Relaxed structures: F-43m CdS(110) on F-43m YPtSb(110)

4 cells of CdS(110) on 3 of YPtSb(110), with [1-10] along [1-1-2]; the film is strained by −3.0% and −3.0% in the plane and +3.4% along its normal. The learned potential PET-MAD placed the film on the substrate, for up to three pairs of terminations. DFT then relaxed up to 6 Å on each side of the interface, with the rest of the substrate held and the rest of the film rigid, and the same atoms of each slab alone.

The strained slab of F-43m CdS(110) alone (44 Cd and 44 S atoms), relaxed in r2SCAN+rVV10:
88
Lattice="4.6425 6.5655 0 -9.285 6.5655 0 0 0 35.84" pbc="T T F"
S 0.048 3.957 7.044
S -4.596 7.24 7.047
S 2.369 7.239 7.045
S -2.275 10.523 7.045
Cd -0.12 1.612 7.721
Cd -4.764 4.897 7.72
Cd 2.202 4.895 7.721
Cd -2.443 8.179 7.721
Cd -0.929 4.642 9.242
Cd -5.573 7.926 9.244
Cd 1.391 7.925 9.242
Cd -3.252 11.208 9.243
S -3.321 3.872 9.435
S -7.965 7.155 9.436
S -1.002 7.155 9.435
S -5.644 10.438 9.437
Cd 0.193 1.382 11.549
S 0.12 3.896 11.461
Cd -4.449 4.664 11.548
Cd 2.514 4.664 11.549
S -4.521 7.178 11.462
S 2.442 7.178 11.462
Cd -2.128 7.947 11.548
S -2.201 10.461 11.462
S -3.323 3.867 13.635
Cd -0.93 4.637 13.637
S -7.965 7.149 13.635
S -1.002 7.149 13.635
Cd -5.572 7.92 13.637
Cd 1.392 7.92 13.637
S -5.644 10.432 13.635
Cd -3.251 11.203 13.637
Cd 0.231 1.354 15.779
S 0.159 3.867 15.777
Cd -4.411 4.637 15.779
Cd 2.552 4.637 15.779
S -4.483 7.149 15.777
S 2.48 7.149 15.777
Cd -2.09 7.92 15.779
S -2.162 10.432 15.777
S -3.323 3.867 17.92
Cd -0.93 4.637 17.921
S -7.965 7.149 17.92
S -1.002 7.149 17.92
Cd -5.572 7.92 17.921
Cd 1.392 7.92 17.921
S -5.644 10.432 17.92
Cd -3.251 11.203 17.921
Cd 0.231 1.354 20.064
S 0.159 3.867 20.062
Cd -4.411 4.637 20.064
Cd 2.552 4.637 20.064
S -4.483 7.149 20.062
S 2.48 7.149 20.062
Cd -2.09 7.92 20.064
S -2.162 10.432 20.062
S -3.323 3.867 22.204
Cd -0.93 4.637 22.206
S -7.965 7.149 22.204
S -1.002 7.149 22.204
Cd -5.572 7.92 22.206
Cd 1.392 7.92 22.206
S -5.644 10.432 22.204
Cd -3.251 11.203 22.206
Cd 0.192 1.385 24.29
Cd -4.45 4.667 24.29
Cd 2.513 4.667 24.29
Cd -2.129 7.95 24.29
S 0.121 3.897 24.381
S -4.522 7.18 24.381
S 2.442 7.18 24.381
S -2.201 10.463 24.381
S -3.326 3.871 26.403
S -7.969 7.154 26.403
S -1.005 7.154 26.403
S -5.648 10.437 26.403
Cd -0.937 4.643 26.6
Cd -5.579 7.926 26.6
Cd 1.385 7.926 26.6
Cd -3.258 11.209 26.6
Cd -0.13 1.613 28.114
Cd -4.772 4.896 28.114
Cd 2.192 4.896 28.114
Cd -2.451 8.179 28.114
S 0.04 3.955 28.796
S -4.602 7.238 28.796
S 2.362 7.238 28.796
S -2.281 10.521 28.796
